Relaxed structures: I-42d CuAlS2(101) on I-42m Zr3GeO8(103)

3 cells of CuAlS2(101) on 2 of Zr3GeO8(103), with [13-1] along [3-1-1]; the film is strained by +2.8% and −3.7% in the plane and +0.7% along its normal. The learned potential PET-MAD placed the film on the substrate, for up to three pairs of terminations. DFT then relaxed up to 6 Å on each side of the interface, with the rest of the substrate held and the rest of the film rigid, and the same atoms of each slab alone.

The strained slab of I-42d CuAlS2(101) alone (24 Al, 24 Cu and 48 S atoms), relaxed in r2SCAN+rVV10:
96
Lattice="2.5044 9.1527 0 -10.0177 0 0 0 0 32" pbc="T T F"
S -1.726 1.346 6.968
S -7.569 4.397 6.968
S -3.395 7.448 6.967
S -8.164 1.001 7.976
S -3.99 4.052 7.976
S 0.184 7.103 7.976
Al -6.164 0.101 8.1
Al -1.99 3.152 8.101
Al -7.833 6.203 8.101
Al -2.358 0.072 8.652
Al -8.201 3.123 8.652
Al -4.027 6.174 8.652
S -4.466 0.751 9.357
S -0.292 3.802 9.356
S -6.135 6.853 9.357
Cu -4.636 2.978 9.896
Cu -0.462 6.029 9.896
Cu -6.306 9.08 9.896
S -0.99 0.384 10.467
S -6.833 3.434 10.467
S -2.659 6.485 10.467
Cu -1.099 2.579 11.107
Cu -6.943 5.63 11.107
Cu -2.769 8.681 11.107
S -7.413 0.124 11.717
S -3.239 3.175 11.717
S 0.935 6.226 11.717
Al -7.496 2.296 12.288
Al -3.322 5.347 12.288
Al 0.852 8.398 12.288
S 0.385 2.851 12.861
S -5.459 5.902 12.861
S -1.285 8.953 12.861
Al -3.921 1.954 13.487
Al 0.253 5.005 13.487
Al -5.591 8.055 13.487
S -6.055 2.538 14.018
S -1.881 5.589 14.018
S 2.293 8.64 14.018
Cu -0.346 1.673 14.694
Cu -6.19 4.724 14.694
Cu -2.016 7.775 14.694
S -2.5 2.255 15.231
S -8.344 5.305 15.231
S -4.17 8.356 15.231
Cu -6.798 1.398 15.873
Cu -2.624 4.449 15.873
Cu 1.55 7.5 15.873
S -8.937 1.974 16.461
S -4.763 5.025 16.461
S -0.589 8.076 16.461
Al -3.183 1.092 17.037
Al 0.991 4.143 17.037
Al -4.853 7.194 17.037
S -5.317 1.661 17.605
S -1.143 4.712 17.605
S -6.986 7.763 17.605
Al -9.623 0.763 18.231
Al -5.449 3.814 18.231
Al -1.275 6.865 18.231
S -1.739 1.348 18.762
S -7.583 4.399 18.762
S -3.409 7.45 18.762
Cu -6.048 0.483 19.438
Cu -1.874 3.534 19.438
Cu -7.717 6.585 19.438
S -8.202 1.065 19.976
S -4.027 4.115 19.976
S 0.146 7.166 19.976
Cu -2.483 0.205 20.618
Cu -8.327 3.256 20.618
Cu -4.153 6.306 20.618
S -4.619 0.765 21.199
S -0.445 3.816 21.199
S -6.289 6.867 21.199
Al -4.694 2.93 21.771
Al -0.52 5.981 21.771
Al -6.364 9.032 21.771
S -0.979 0.503 22.312
S -6.822 3.554 22.312
S -2.648 6.605 22.312
Al -1.053 2.646 23.074
Al -6.897 5.697 23.074
Al -2.723 8.748 23.074
S -7.397 0.321 23.461
S -3.223 3.372 23.461
S 0.951 6.423 23.461
Cu -8.13 2.487 23.784
Cu -3.956 5.538 23.784
Cu 0.218 8.589 23.784
Cu -3.691 1.54 24.417
Cu 0.483 4.591 24.417
Cu -5.36 7.642 24.417
S 0.043 2.618 25.014
S -5.801 5.669 25.014
S -1.626 8.72 25.014

The interface (24 Al, 24 Cu, 14 Ge, 112 O, 48 S and 42 Zr atoms), relaxed in r2SCAN+rVV10:
264
Lattice="2.5044 9.1527 0 -10.0177 0 0 0 0 53.76" pbc="T T F"
O -6.207 2.054 7.393
O -1.198 2.054 7.393
O -3.372 8.246 7.813
O 1.637 8.246 7.813
O -6.733 4.545 7.944
O -1.724 4.545 7.944
O -5.871 7.387 8.034
O -0.862 7.387 8.034
Ge -5.344 0.73 8.062
Ge -0.335 0.73 8.062
Zr -7.442 6.287 8.482
Zr -2.433 6.287 8.482
O -8.724 1.075 8.626
O -3.716 1.075 8.626
Zr -7.372 2.912 8.902
Zr -2.363 2.912 8.902
O -3.859 4.529 9.089
O 1.15 4.529 9.089
Zr -5.043 8.286 9.531
Zr -0.034 8.286 9.531
O -6.293 0.906 9.694
O -1.284 0.906 9.694
O -3.573 6.98 10.082
O 1.435 6.98 10.082
O -6.164 6.138 10.282
O -1.155 6.138 10.282
Ge -4.954 4.817 10.419
Ge 0.055 4.817 10.419
O -6.017 3.383 10.534
O -1.008 3.383 10.534
O -8.417 2.551 10.92
O -3.408 2.551 10.92
O -6.497 8.637 10.983
O -1.488 8.637 10.983
Zr -4.963 1.278 11.263
Zr 0.046 1.278 11.263
O -3.961 5.133 11.865
O 1.048 5.133 11.865
Zr -7.538 6.908 11.912
Zr -2.529 6.908 11.912
O -3.859 8.67 12.02
O 1.149 8.67 12.02
Zr -7.536 3.353 12.594
Zr -2.527 3.353 12.594
O -6.543 5.135 12.705
O -1.535 5.135 12.705
O -5.994 1.999 12.834
O -0.986 1.999 12.834
O -8.582 1.216 13.172
O -3.573 1.216 13.172
Ge -5.009 8.956 13.331
Ge 0 8.956 13.331
O -6.078 7.543 13.49
O -1.069 7.543 13.49
O -3.49 6.76 13.828
O 1.519 6.76 13.828
O -4.023 3.617 13.96
O 0.986 3.617 13.96
Zr -5.009 5.407 14.046
Zr 0 5.407 14.046
O -6.444 0.145 14.711
O -1.435 0.145 14.711
Zr -5.009 1.859 14.761
Zr 0 1.859 14.761
O -6.444 3.572 14.812
O -1.435 3.572 14.812
Zr -7.513 7.463 15.477
Zr -2.504 7.463 15.477
O -9.032 0.101 15.563
O -4.023 0.101 15.563
O -5.994 6.111 15.695
O -0.985 6.111 15.695
O -3.573 5.327 16.033
O 1.435 5.327 16.033
Ge -7.513 3.915 16.192
Ge -2.504 3.915 16.192
O -8.582 2.502 16.35
O -3.573 2.502 16.35
O -5.994 1.719 16.689
O -0.986 1.719 16.689
O -4.023 7.729 16.821
O 0.986 7.729 16.821
Zr -7.513 0.366 16.907
Zr -2.504 0.366 16.907
O -6.444 4.257 17.571
O -1.435 4.257 17.571
Zr -5.009 5.971 17.622
Zr 0 5.971 17.622
O -6.444 7.684 17.673
O -1.435 7.684 17.673
Zr -5.009 2.422 18.337
Zr 0 2.422 18.337
O -4.023 4.212 18.423
O 0.986 4.212 18.423
O -8.499 1.07 18.555
O -3.49 1.07 18.555
O -6.078 0.286 18.894
O -1.069 0.286 18.894
Ge -7.513 8.026 19.052
Ge -2.504 8.026 19.052
O -3.573 6.614 19.211
O 1.435 6.614 19.211
O -5.994 5.83 19.549
O -0.986 5.83 19.549
O -6.528 2.688 19.681
O -1.519 2.688 19.681
Zr -7.513 4.478 19.767
Zr -2.504 4.478 19.767
O -6.444 8.369 20.432
O -1.435 8.369 20.432
Zr -7.513 0.929 20.483
Zr -2.504 0.929 20.483
O -8.949 2.643 20.533
O -3.94 2.643 20.533
Zr -5.009 6.534 21.198
Zr 0 6.534 21.198
O -4.023 8.324 21.284
O 0.986 8.324 21.284
O -8.499 5.181 21.416
O -3.49 5.181 21.416
O -1.07 4.419 21.744
O -6.079 4.405 21.787
Ge -4.998 3 21.91
Ge 0.013 3.018 21.916
O -6.056 1.592 22.066
O -1.038 1.603 22.058
O -8.465 0.826 22.4
O -3.438 0.784 22.415
O -6.582 6.788 22.545
O -1.562 6.803 22.523
Zr -7.454 8.626 22.532
Zr -2.443 8.629 22.565
O -8.92 3.33 23.296
O -3.881 3.277 23.256
Zr -2.565 5.025 23.342
Zr -7.585 5.04 23.386
O -4.068 6.611 23.368
O 0.931 6.587 23.401
O -1.083 0.032 24.1
Zr -7.495 1.514 24.117
Zr -2.481 1.611 24.119
O -1.477 3.396 24.102
O -6.007 0.086 24.173
O -6.528 3.352 24.188
O -6.065 8.581 24.535
O -1.082 8.53 24.648
Ge -4.99 7.183 24.745
Ge -0.079 7.077 24.762
O -1.307 5.823 24.981
O -6.196 5.916 25.136
O -8.905 1.809 25.527
O -3.95 1.78 25.505
O -3.661 4.689 25.458
O -8.502 4.856 25.509
Zr -0.137 3.524 25.639
Zr -5.242 3.342 25.695
Zr -0.12 0.145 25.901
O -1.332 1.738 26.004
O -3.773 7.435 25.976
Zr -5.04 0.021 26.085
O 1.064 7.394 26.073
O -6.314 1.543 26.183
Zr -7.431 6.101 26.823
Zr -2.595 5.637 26.86
O -1.089 4.447 27.105
O -6.837 7.97 27.159
O -6.002 4.157 27.408
O -1.705 7.389 27.378
S -2.927 0.556 28.231
S -8.992 3.124 28.418
S -4.749 6.426 28.496
Al -0.725 7.618 28.808
Al -5.219 4.329 28.982
S 1.332 6.58 29.285
S -6.644 0.544 29.394
S -3.03 3.797 29.367
Al -8.689 1.304 29.523
Al -2.542 1.713 30.037
Al -8.618 4.491 30.12
Al -4.089 7.619 30.222
S -0.472 0.832 30.722
S -1.949 7.09 30.671
S -6.49 4.007 30.783
Cu -7.86 7.734 31.15
Cu -2.098 4.864 31.187
Cu -6.15 1.777 31.26
S -3.944 1.286 31.809
S -5.66 7.35 31.835
S 0.036 4.252 31.885
Cu 0.304 2.052 32.491
Cu -5.567 5.17 32.521
Cu -1.339 8.267 32.542
S 0.797 7.6 33.049
S -7.57 1.505 33.07
S -3.432 4.59 33.061
Al -3.345 2.42 33.648
Al 0.818 5.437 33.65
Al -5.018 8.49 33.663
S -1.213 1.834 34.223
S -7.057 4.885 34.223
S -2.883 7.936 34.223
Al -6.925 2.731 34.849
Al -2.751 5.782 34.849
Al 1.423 8.833 34.849
S -4.791 2.146 35.38
S -0.617 5.197 35.38
S -6.46 8.248 35.38
Cu -0.482 3.012 36.056
Cu -6.326 6.063 36.056
Cu -2.152 9.114 36.056
S -8.346 2.43 36.593
S -4.172 5.481 36.593
S 0.002 8.532 36.593
Cu -8.222 0.236 37.235
Cu -4.048 3.287 37.235
Cu 0.126 6.338 37.235
S -1.909 2.71 37.823
S -7.753 5.761 37.823
S -3.579 8.812 37.823
Al -1.819 0.542 38.399
Al -7.663 3.593 38.399
Al -3.489 6.644 38.399
S -5.529 3.024 38.968
S -1.355 6.075 38.968
S -7.199 9.126 38.968
Al -5.397 0.87 39.593
Al -1.223 3.921 39.593
Al -7.067 6.972 39.593
S -3.263 0.285 40.124
S 0.911 3.336 40.124
S -4.933 6.387 40.124
Cu -8.973 1.151 40.8
Cu -4.799 4.202 40.8
Cu -0.625 7.253 40.8
S -6.819 0.569 41.338
S -2.645 3.62 41.338
S 1.53 6.671 41.338
Cu -2.519 1.429 41.98
Cu -8.363 4.48 41.98
Cu -4.189 7.531 41.98
S -0.383 0.869 42.561
S -6.227 3.92 42.561
S -2.053 6.971 42.561
Al -6.152 1.754 43.133
Al -1.978 4.805 43.133
Al -7.822 7.856 43.133
S -4.024 1.131 43.674
S 0.15 4.182 43.674
S -5.693 7.233 43.674
Al 0.225 2.038 44.436
Al -5.619 5.089 44.436
Al -1.445 8.14 44.436
S -7.623 1.313 44.823
S -3.449 4.364 44.823
S 0.725 7.415 44.823
Cu -2.716 2.198 45.146
Cu -8.56 5.248 45.146
Cu -4.386 8.299 45.146
Cu -1.312 0.094 45.779
Cu -7.156 3.145 45.779
Cu -2.982 6.196 45.779
S -0.872 2.066 46.376
S -6.715 5.117 46.376
S -2.541 8.168 46.376

The interface (24 Al, 24 Cu, 14 Ge, 112 O, 48 S and 42 Zr atoms), relaxed in r2SCAN+rVV10:
264
Lattice="2.5044 9.1527 0 -10.0177 0 0 0 0 53.76" pbc="T T F"
O -6.808 0.07 7.319
O -1.799 0.07 7.319
O -6.119 3.359 7.3
O -1.11 3.359 7.3
Zr -7.375 1.903 7.865
Zr -2.366 1.903 7.865
O -6.349 6.215 8.354
O -1.34 6.215 8.354
O -8.972 0.418 8.467
O -3.963 0.418 8.467
Zr -5.119 7.798 8.544
Zr -0.11 7.798 8.544
Zr -5.231 4.389 8.786
Zr -0.222 4.389 8.786
O -3.937 6.036 8.912
O 1.072 6.036 8.912
O -8.618 3.064 9.044
O -3.609 3.064 9.044
O -6.273 1.914 9.58
O -1.264 1.914 9.58
Ge -5.031 0.636 9.831
Ge -0.022 0.636 9.831
O -3.626 8.404 9.983
O 1.383 8.404 9.983
O -6.508 4.461 10.337
O -1.499 4.461 10.337
Zr -7.539 6.26 10.36
Zr -2.53 6.26 10.36
O -6.103 7.789 10.388
O -1.094 7.789 10.388
O -9.069 1.229 11.162
O -4.06 1.229 11.162
Zr -7.586 2.815 11.196
Zr -2.577 2.815 11.196
O -3.882 4.55 11.261
O 1.127 4.55 11.261
O -6.584 1.032 12.025
O -1.575 1.032 12.025
Zr -4.951 8.338 11.992
Zr 0.058 8.338 11.992
O -3.437 7.016 12.116
O 1.572 7.016 12.116
O -6.04 6.244 12.467
O -1.031 6.244 12.467
Ge -4.994 4.836 12.623
Ge 0.015 4.836 12.623
O -6.078 3.432 12.779
O -1.069 3.432 12.779
O -8.499 2.648 13.117
O -3.49 2.648 13.117
O -6.528 8.658 13.249
O -1.519 8.658 13.249
Zr -5.009 1.296 13.336
Zr 0 1.296 13.336
O -3.94 5.187 14
O 1.069 5.187 14
Zr -7.513 6.9 14.051
Zr -2.504 6.9 14.051
O -3.94 8.613 14.101
O 1.069 8.613 14.101
Zr -7.513 3.352 14.766
Zr -2.504 3.352 14.766
O -6.528 5.142 14.852
O -1.519 5.142 14.852
O -5.994 1.999 14.984
O -0.986 1.999 14.984
O -8.582 1.216 15.322
O -3.573 1.216 15.322
Ge -5.009 8.956 15.481
Ge 0 8.956 15.481
O -6.078 7.543 15.64
O -1.069 7.543 15.64
O -3.49 6.76 15.978
O 1.519 6.76 15.978
O -4.023 3.617 16.11
O 0.986 3.617 16.11
Zr -5.009 5.407 16.196
Zr 0 5.407 16.196
O -6.444 0.145 16.861
O -1.435 0.145 16.861
Zr -5.009 1.859 16.911
Zr 0 1.859 16.911
O -6.444 3.572 16.962
O -1.435 3.572 16.962
Zr -7.513 7.463 17.626
Zr -2.504 7.463 17.626
O -9.032 0.101 17.713
O -4.023 0.101 17.713
O -5.994 6.111 17.845
O -0.985 6.111 17.845
O -3.573 5.327 18.183
O 1.435 5.327 18.183
Ge -7.513 3.915 18.342
Ge -2.504 3.915 18.342
O -8.582 2.502 18.5
O -3.573 2.502 18.5
O -5.994 1.719 18.838
O -0.986 1.719 18.838
O -4.023 7.729 18.97
O 0.986 7.729 18.97
Zr -7.513 0.366 19.057
Zr -2.504 0.366 19.057
O -6.444 4.257 19.721
O -1.435 4.257 19.721
Zr -5.009 5.971 19.772
Zr 0 5.971 19.772
O -6.444 7.684 19.823
O -1.435 7.684 19.823
Zr -5.009 2.422 20.487
Zr 0 2.422 20.487
O -4.023 4.212 20.573
O 0.986 4.212 20.573
O -8.499 1.07 20.705
O -3.49 1.07 20.705
O -6.078 0.286 21.044
O -1.069 0.286 21.044
Ge -7.513 8.026 21.202
Ge -2.504 8.026 21.202
O -3.573 6.614 21.361
O 1.435 6.614 21.361
O -5.979 5.792 21.721
O -0.98 5.802 21.676
O -6.531 2.688 21.832
O -1.542 2.682 21.812
Zr -7.522 4.464 21.934
Zr -2.523 4.465 21.918
O -6.392 8.325 22.532
O -1.382 8.307 22.543
Zr -7.538 0.922 22.607
Zr -2.515 0.915 22.645
O -8.972 2.68 22.655
O -3.955 2.671 22.684
Zr 0.051 6.524 23.244
Zr -5.007 6.55 23.358
O -4.012 8.34 23.522
O -8.442 5.246 23.596
O -3.434 5.227 23.588
O 0.997 8.305 23.558
O -1.007 4.418 23.923
O -6.034 4.406 23.986
Ge -4.963 2.993 24.114
Ge 0.048 2.978 24.11
O -1.125 1.633 24.222
O -6.142 1.653 24.249
O -8.573 0.866 24.439
O -3.563 0.842 24.494
O -6.468 6.842 24.738
O -1.311 6.845 24.818
Zr -7.477 8.642 24.946
Zr -2.544 8.667 24.945
O -8.821 3.287 25.403
O -3.889 3.286 25.47
Zr -2.423 4.875 25.495
Zr -7.403 4.977 25.576
O -3.832 6.729 25.736
O 1.225 6.674 25.908
Zr -7.44 1.548 26.036
Zr -2.474 1.552 26.123
O -1.578 3.302 26.342
Ge -0.385 7.043 26.436
O -5.928 0.347 26.459
O -0.851 0.401 26.497
O -6.624 3.279 26.542
O -5.956 8.721 26.613
O -0.93 8.651 26.695
Ge -5.147 7.184 26.853
O -6.191 5.808 27.08
O -1.407 5.816 27.158
Cu -0.65 0.951 28.373
Cu -6.526 4.186 28.418
S -8.743 4.599 28.555
Cu -2.194 6.645 28.733
S -2.743 1.762 28.771
S -4.123 7.611 28.851
Cu -7.004 0.476 29.766
Cu -2.809 3.728 29.82
Cu 1.446 6.433 29.753
S -9.08 1.255 29.866
S -4.952 4.304 29.935
S -0.568 7.426 30.042
Al 0.938 3.505 30.396
Al -3.239 0.477 30.49
Al -4.933 6.445 30.593
S -5.369 0.972 31.171
S -1.152 4.074 31.202
S -7.025 7.098 31.167
Al -9.745 0.111 31.731
Al -5.598 3.125 31.754
Al -1.347 6.221 31.782
S -7.729 3.68 32.244
S -1.844 0.689 32.283
S -3.493 6.758 32.308
Cu -7.823 5.865 32.947
Cu -1.999 2.873 32.961
Cu -3.674 8.947 32.973
S -8.331 0.388 33.485
S -4.165 3.436 33.488
S 0.06 6.498 33.527
Cu -8.431 2.578 34.138
Cu -4.257 5.629 34.138
Cu -0.083 8.68 34.138
S -4.726 0.104 34.726
S -0.552 3.155 34.726
S -6.396 6.205 34.726
Al -4.816 2.272 35.302
Al -0.642 5.323 35.302
Al -6.486 8.374 35.302
S -6.95 2.841 35.87
S -2.776 5.892 35.87
S 1.398 8.943 35.87
Al -1.238 1.944 36.496
Al -7.082 4.994 36.496
Al -2.908 8.045 36.496
S -3.372 2.529 37.027
S 0.802 5.579 37.027
S -5.042 8.63 37.027
Cu -7.681 1.663 37.703
Cu -3.507 4.714 37.703
Cu 0.667 7.765 37.703
S 0.183 2.244 38.241
S -5.661 5.295 38.241
S -1.487 8.346 38.241
Cu -4.115 1.388 38.882
Cu 0.059 4.439 38.882
Cu -5.785 7.49 38.882
S -6.254 1.964 39.47
S -2.08 5.015 39.47
S 2.094 8.066 39.47
Al -0.5 1.082 40.046
Al -6.344 4.133 40.046
Al -2.17 7.184 40.046
S -2.634 1.651 40.615
S -8.477 4.702 40.615
S -4.303 7.753 40.615
Al -6.94 0.753 41.24
Al -2.766 3.804 41.24
Al 1.408 6.855 41.24
S -9.071 1.34 41.766
S -4.897 4.391 41.766
S -0.723 7.442 41.766
Cu -3.44 0.465 42.466
Cu 0.734 3.516 42.466
Cu -5.11 6.567 42.466
S -5.565 1.095 42.998
S -1.391 4.146 42.998
S -7.235 7.196 42.998
Cu -9.668 0.287 43.726
Cu -5.494 3.338 43.726
Cu -1.32 6.389 43.726
S -1.876 0.807 44.1
S -7.72 3.858 44.1
S -3.546 6.909 44.1
Al -2.048 2.968 44.849
Al -7.892 6.019 44.849
Al -3.718 9.069 44.849
Al -8.936 2.443 45.288
Al -4.762 5.494 45.288
Al -0.588 8.544 45.288
S -8.308 0.367 45.557
S -4.134 3.418 45.557
S 0.04 6.469 45.557
S -4.747 0.102 46.475
S -0.573 3.152 46.475
S -6.417 6.203 46.475

The strained slab of I-42d CuAlS2(101) alone (24 Al, 24 Cu and 48 S atoms), relaxed in r2SCAN+rVV10:
96
Lattice="2.5044 9.1527 0 -10.0177 0 0 0 0 32" pbc="T T F"
S -2.876 1.464 7.009
S -8.72 4.515 7.009
S -4.546 7.566 7.009
Cu -0.831 1.299 7.551
Cu -6.675 4.35 7.551
Cu -2.5 7.401 7.551
Cu -6.853 0.238 8.247
Cu -2.678 3.289 8.247
Cu 1.496 6.34 8.247
S -8.932 1.276 8.52
S -4.758 4.327 8.52
S -0.584 7.378 8.52
Al -3.214 0.47 8.966
Al 0.961 3.521 8.966
Al -4.883 6.572 8.966
S -5.351 0.991 9.681
S -1.177 4.042 9.681
S -7.02 7.093 9.681
Al -9.738 0.098 10.287
Al -5.564 3.149 10.287
Al -1.39 6.199 10.287
S -1.851 0.659 10.803
S -7.694 3.71 10.803
S -3.521 6.761 10.803
Cu -1.983 2.848 11.471
Cu -7.827 5.899 11.471
Cu -3.653 8.95 11.471
S -8.313 0.38 12.022
S -4.139 3.431 12.022
S 0.035 6.482 12.022
Cu -8.43 2.572 12.657
Cu -4.256 5.623 12.657
Cu -0.082 8.674 12.657
S -4.725 0.098 13.245
S -0.551 3.149 13.245
S -6.394 6.2 13.245
Al -4.815 2.266 13.822
Al -0.641 5.317 13.822
Al -6.484 8.368 13.822
S -6.948 2.835 14.39
S -2.774 5.886 14.39
S 1.4 8.937 14.39
Al -1.237 1.938 15.016
Al -7.08 4.989 15.016
Al -2.906 8.039 15.016
S -3.371 2.523 15.547
S 0.803 5.574 15.547
S -5.04 8.624 15.547
Cu -7.679 1.657 16.223
Cu -3.505 4.708 16.223
Cu 0.669 7.759 16.223
S 0.185 2.239 16.76
S -5.659 5.29 16.76
S -1.485 8.34 16.76
Cu -4.114 1.382 17.402
Cu 0.06 4.433 17.402
Cu -5.783 7.484 17.402
S -6.252 1.959 17.99
S -2.078 5.01 17.99
S 2.096 8.06 17.99
Al -0.499 1.076 18.566
Al -6.343 4.127 18.566
Al -2.168 7.178 18.566
S -2.632 1.645 19.134
S -8.476 4.696 19.134
S -4.302 7.747 19.134
Al -6.938 0.748 19.76
Al -2.764 3.799 19.76
Al 1.41 6.849 19.76
S -9.07 1.334 20.285
S -4.896 4.385 20.285
S -0.721 7.436 20.285
Cu -3.439 0.459 20.986
Cu 0.735 3.51 20.986
Cu -5.108 6.561 20.986
S -5.564 1.089 21.517
S -1.39 4.14 21.517
S -7.233 7.191 21.517
Cu -9.667 0.281 22.246
Cu -5.492 3.332 22.246
Cu -1.319 6.383 22.246
S -1.875 0.801 22.619
S -7.718 3.852 22.619
S -3.544 6.903 22.619
Al -2.047 2.962 23.369
Al -7.891 6.013 23.369
Al -3.717 9.064 23.369
Al -8.935 2.437 23.807
Al -4.761 5.488 23.807
Al -0.587 8.539 23.807
S -8.306 0.361 24.077
S -4.133 3.412 24.077
S 0.042 6.463 24.077
S -4.746 0.096 24.995
S -0.572 3.147 24.995
S -6.415 6.197 24.995
